Relaxed structures from a DFT study of C on Si's site next to Hf on Si's site in Si3N4 (P63/m)

They can include metastable forms, forms that only their symmetry keeps from distorting, and reference structures, such as a clean host or a free molecule. Many lattices were held, and may come from another functional. Learned potentials proposed many of the starting structures, and made any amorphous part.

A supercell with the defect (1 C, 1 Hf, 48 N and 34 Si atoms, charge -2), relaxed in r2SCAN:
84
Lattice="3.8027 -6.5865 -5.8122 3.8027 6.5865 -5.8122 7.6055 0 5.8122" pbc="T T T"
N 6.273 -1.974 -9.462
N 6.581 2.167 -9.503
N 10.11 -0.137 -9.325
N 8.604 -2.166 -7.983
Si 5.407 -1.556 -8.009
Si 7.356 2.655 -8.04
Si 10.003 -1.168 -7.945
N 6.458 2.152 -6.714
Si 5.125 1.112 -6.586
Si 7.826 -2.684 -6.52
N 6.234 -1.977 -6.534
N 9.972 -0.194 -6.51
Si 9.766 1.552 -6.498
N 5.193 -4.591 -5.084
Si 3.61 -3.917 -5.114
N 3.804 -2.195 -5.065
N 11.422 -2.166 -5.064
N 8.612 -2.131 -5.072
Si 5.396 -1.52 -5.08
Si 13.025 -1.525 -5.09
Si 10.029 -1.134 -5.064
N 5.21 0.204 -5.089
N 12.834 0.2 -5.11
N 8.951 2.083 -5.085
Hf 6.98 3.261 -5.101
N 4.95 4.112 -5.071
Si 12.784 1.136 -3.656
Si 9.769 1.564 -3.674
Si 4.048 3.848 -3.653
Si 6.009 -4.992 -3.613
N 7.599 -4.339 -3.629
N 10.31 -4.326 -3.606
Si 7.823 -2.652 -3.625
N 6.214 -1.969 -3.616
N 9.976 -0.175 -3.627
Si 5.145 1.127 -3.602
N 3.752 2.133 -3.578
N 11.407 2.172 -3.639
N 6.467 2.208 -3.476
N 5.143 -4.613 -2.175
Si 11.168 -3.888 -2.198
N 8.631 -2.155 -2.178
N 11.403 -2.171 -2.167
Si 10.029 -1.131 -2.183
N 5.256 0.183 -2.159
N 12.794 0.158 -2.222
N 8.958 1.973 -2.18
Si 7.401 2.716 -2.152
N 7.639 4.424 -2.21
Si 9.265 5.085 -2.174
Si 5.388 -1.534 -2.146
Si 2.391 -1.118 -2.111
N 3.793 -2.217 -2.047
Si 9.006 -5.436 -0.754
N 7.603 -4.422 -0.757
N 2.366 -0.127 -0.839
Si 5.292 1.215 -0.757
N 11.353 2.14 -0.76
N 10.378 -4.378 -0.733
Si 7.852 -2.724 -0.742
N 6.273 -2.012 -0.735
N 9.97 -0.215 -0.72
Si 2.227 1.481 -0.749
Si 9.77 1.508 -0.719
N 3.848 2.189 -0.686
N 6.573 2.367 -0.73
Si 11.672 3.855 -0.696
N 10.08 4.603 -0.713
N 5.862 0.372 0.617
N 8.639 -2.221 0.716
Si 5.741 -1.301 0.725
Si 10.015 -1.169 0.727
N 8.939 1.953 0.738
Si 7.362 2.691 0.771
N 4.028 -1.422 1.013
C 3.678 -0.308 1.603
Si 5.093 1.071 2.072
Si 7.88 -2.718 2.204
N 6.343 -1.945 2.205
N 9.959 -0.246 2.161
Si 9.768 1.482 2.205
N 8.665 -2.244 3.647
N 5.304 0.209 3.63
N 8.966 2.058 3.622

A supercell with the defect (1 C, 1 Hf, 48 N and 34 Si atoms, charge -2), relaxed in HSE06:
84
Lattice="3.8027 -6.5865 -5.8122 3.8027 6.5865 -5.8122 7.6055 0 5.8122" pbc="T T T"
N 6.273 -1.977 -9.464
N 6.579 2.169 -9.503
N 10.119 -0.134 -9.321
N 8.605 -2.164 -7.984
Si 5.408 -1.557 -8.01
Si 7.354 2.658 -8.041
Si 10.006 -1.167 -7.943
N 6.454 2.158 -6.712
Si 5.123 1.112 -6.586
Si 7.828 -2.683 -6.521
N 6.235 -1.976 -6.536
N 9.972 -0.193 -6.51
Si 9.766 1.554 -6.496
N 5.192 -4.592 -5.083
Si 3.609 -3.916 -5.114
N 3.805 -2.195 -5.067
N 11.422 -2.167 -5.064
N 8.614 -2.131 -5.073
Si 5.396 -1.521 -5.082
Si 13.025 -1.527 -5.092
Si 10.031 -1.133 -5.064
N 5.21 0.204 -5.089
N 12.834 0.199 -5.109
N 8.95 2.083 -5.084
Hf 6.971 3.265 -5.1
N 4.946 4.107 -5.072
Si 12.783 1.135 -3.655
Si 9.77 1.566 -3.674
Si 4.047 3.845 -3.652
Si 6.01 -4.99 -3.612
N 7.6 -4.34 -3.632
N 10.309 -4.327 -3.606
Si 7.826 -2.653 -3.626
N 6.216 -1.969 -3.617
N 9.978 -0.174 -3.628
Si 5.142 1.127 -3.602
N 3.749 2.132 -3.577
N 11.408 2.172 -3.639
N 6.461 2.214 -3.478
N 5.142 -4.612 -2.174
Si 11.166 -3.887 -2.198
N 8.633 -2.156 -2.178
N 11.404 -2.171 -2.168
Si 10.03 -1.131 -2.184
N 5.255 0.184 -2.16
N 12.797 0.158 -2.221
N 8.955 1.973 -2.18
Si 7.398 2.716 -2.152
N 7.639 4.424 -2.208
Si 9.264 5.084 -2.175
Si 5.389 -1.534 -2.147
Si 2.396 -1.116 -2.114
N 3.795 -2.217 -2.048
Si 9.004 -5.436 -0.753
N 7.603 -4.422 -0.757
N 2.379 -0.124 -0.844
Si 5.287 1.215 -0.758
N 11.351 2.138 -0.764
N 10.377 -4.378 -0.733
Si 7.853 -2.724 -0.742
N 6.274 -2.008 -0.735
N 9.971 -0.215 -0.722
Si 2.227 1.483 -0.749
Si 9.768 1.508 -0.72
N 3.847 2.192 -0.686
N 6.57 2.366 -0.731
Si 11.672 3.852 -0.698
N 10.079 4.601 -0.714
N 5.857 0.375 0.617
N 8.639 -2.219 0.716
Si 5.741 -1.299 0.727
Si 10.017 -1.168 0.725
N 8.938 1.953 0.738
Si 7.359 2.69 0.771
N 4.03 -1.42 1.024
C 3.684 -0.311 1.615
Si 5.093 1.069 2.072
Si 7.883 -2.718 2.204
N 6.346 -1.945 2.205
N 9.962 -0.246 2.159
Si 9.766 1.481 2.206
N 8.666 -2.241 3.648
N 5.302 0.209 3.632
N 8.963 2.056 3.623

A supercell with the defect (1 C, 1 Hf, 48 N and 34 Si atoms, charge -2), relaxed in PBEsol:
84
Lattice="3.8027 -6.5865 -5.8122 3.8027 6.5865 -5.8122 7.6055 0 5.8122" pbc="T T T"
N 6.284 -1.984 -9.465
N 6.564 2.165 -9.503
N 10.11 -0.129 -9.342
N 8.612 -2.161 -7.985
Si 5.417 -1.574 -8.009
Si 10.008 -1.156 -7.952
Si 7.34 2.659 -8.04
N 6.451 2.15 -6.705
Si 5.118 1.1 -6.582
Si 7.843 -2.691 -6.519
N 6.244 -1.991 -6.534
N 9.976 -0.18 -6.515
Si 9.757 1.568 -6.498
N 5.184 -4.578 -5.085
Si 3.593 -3.914 -5.113
N 3.803 -2.195 -5.06
N 11.421 -2.17 -5.065
N 8.623 -2.123 -5.073
Si 5.402 -1.538 -5.081
Si 13.029 -1.541 -5.092
Si 10.04 -1.122 -5.067
N 5.206 0.189 -5.09
N 12.828 0.186 -5.112
N 8.932 2.1 -5.085
Hf 6.983 3.262 -5.1
N 4.974 4.124 -5.07
Si 12.773 1.121 -3.655
Si 9.762 1.581 -3.675
Si 4.065 3.847 -3.654
Si 6.006 -4.978 -3.615
N 7.603 -4.34 -3.626
N 10.287 -4.323 -3.604
Si 7.841 -2.654 -3.624
N 6.223 -1.983 -3.616
N 9.981 -0.16 -3.629
Si 5.137 1.114 -3.605
N 3.752 2.135 -3.577
N 11.405 2.169 -3.64
N 6.458 2.204 -3.483
N 5.133 -4.606 -2.177
Si 11.151 -3.885 -2.196
N 11.404 -2.171 -2.165
N 8.646 -2.147 -2.177
Si 10.042 -1.116 -2.183
N 12.792 0.144 -2.22
N 5.255 0.169 -2.159
N 8.949 1.983 -2.178
Si 7.386 2.72 -2.155
N 7.637 4.428 -2.218
Si 9.268 5.071 -2.178
Si 5.394 -1.552 -2.146
Si 2.403 -1.107 -2.103
N 3.792 -2.217 -2.038
Si 8.993 -5.451 -0.757
N 7.6 -4.425 -0.757
N 2.365 -0.13 -0.81
Si 5.283 1.198 -0.756
N 11.356 2.145 -0.759
N 10.36 -4.378 -0.732
Si 7.871 -2.728 -0.744
N 6.28 -2.032 -0.738
N 9.979 -0.2 -0.719
Si 2.22 1.489 -0.744
Si 9.766 1.525 -0.717
N 3.846 2.182 -0.681
N 6.547 2.379 -0.732
Si 11.691 3.857 -0.695
N 10.088 4.592 -0.715
N 5.896 0.365 0.618
N 8.65 -2.214 0.716
Si 5.751 -1.316 0.724
Si 10.025 -1.155 0.728
N 8.928 1.961 0.741
Si 7.343 2.688 0.772
N 4.032 -1.424 1.01
C 3.678 -0.299 1.586
Si 5.089 1.059 2.063
Si 7.898 -2.723 2.204
N 6.35 -1.964 2.205
N 9.967 -0.234 2.169
Si 9.763 1.494 2.208
N 8.682 -2.243 3.647
N 5.305 0.199 3.623
N 8.958 2.068 3.627

A supercell with the defect (1 C, 1 Hf, 48 N and 34 Si atoms, charge -2), relaxed in RPBE:
84
Lattice="3.8027 -6.5865 -5.8122 3.8027 6.5865 -5.8122 7.6055 0 5.8122" pbc="T T T"
N 6.284 -1.978 -9.465
N 6.568 2.162 -9.503
N 10.101 -0.134 -9.351
N 8.608 -2.158 -7.986
Si 5.417 -1.571 -8.009
Si 10.007 -1.156 -7.955
N 8.936 1.975 -7.99
Si 7.342 2.655 -8.041
N 6.461 2.135 -6.705
Si 5.119 1.099 -6.581
Si 7.84 -2.693 -6.521
N 6.245 -1.987 -6.534
N 9.972 -0.182 -6.517
Si 9.758 1.564 -6.498
N 5.184 -4.581 -5.085
Si 3.597 -3.915 -5.112
N 3.803 -2.194 -5.057
N 11.422 -2.167 -5.066
N 8.617 -2.121 -5.074
Si 5.403 -1.535 -5.08
Si 13.031 -1.537 -5.092
Si 10.036 -1.124 -5.069
N 5.211 0.191 -5.088
N 12.835 0.189 -5.112
N 8.933 2.093 -5.086
Hf 6.986 3.266 -5.104
N 4.968 4.143 -5.07
Si 12.776 1.121 -3.655
Si 9.76 1.575 -3.676
Si 4.063 3.851 -3.657
Si 6.005 -4.982 -3.617
N 7.603 -4.339 -3.624
N 10.289 -4.316 -3.602
Si 7.838 -2.651 -3.624
N 6.222 -1.978 -3.614
N 9.974 -0.164 -3.63
Si 5.14 1.114 -3.603
N 3.753 2.136 -3.579
N 11.404 2.166 -3.64
N 6.467 2.194 -3.484
Si 11.155 -3.884 -2.196
N 11.405 -2.169 -2.163
N 8.641 -2.143 -2.177
Si 10.038 -1.117 -2.183
N 12.794 0.146 -2.22
N 5.255 0.169 -2.155
N 8.948 1.977 -2.178
Si 7.388 2.719 -2.156
N 7.638 4.428 -2.224
Si 9.27 5.074 -2.178
Si 5.392 -1.551 -2.145
Si 2.395 -1.107 -2.101
N 3.79 -2.217 -2.034
Si 8.999 -5.449 -0.756
N 7.602 -4.427 -0.758
N 2.332 -0.141 -0.801
Si 5.29 1.2 -0.752
N 11.356 2.145 -0.756
N 10.365 -4.379 -0.732
Si 7.869 -2.729 -0.744
N 6.28 -2.032 -0.738
N 9.973 -0.202 -0.717
Si 2.216 1.479 -0.744
Si 9.765 1.523 -0.716
N 3.845 2.175 -0.68
N 6.548 2.386 -0.732
Si 11.688 3.86 -0.693
N 10.088 4.597 -0.715
N 5.919 0.371 0.621
N 8.647 -2.214 0.716
Si 5.761 -1.31 0.724
Si 10.022 -1.156 0.73
N 8.927 1.958 0.741
Si 7.345 2.691 0.773
N 4.039 -1.414 0.992
C 3.683 -0.295 1.584
Si 5.094 1.063 2.064
Si 7.896 -2.726 2.204
N 6.35 -1.964 2.205
N 9.961 -0.235 2.17
Si 9.763 1.493 2.207
N 8.678 -2.246 3.647
N 5.316 0.202 3.623
N 8.959 2.066 3.626
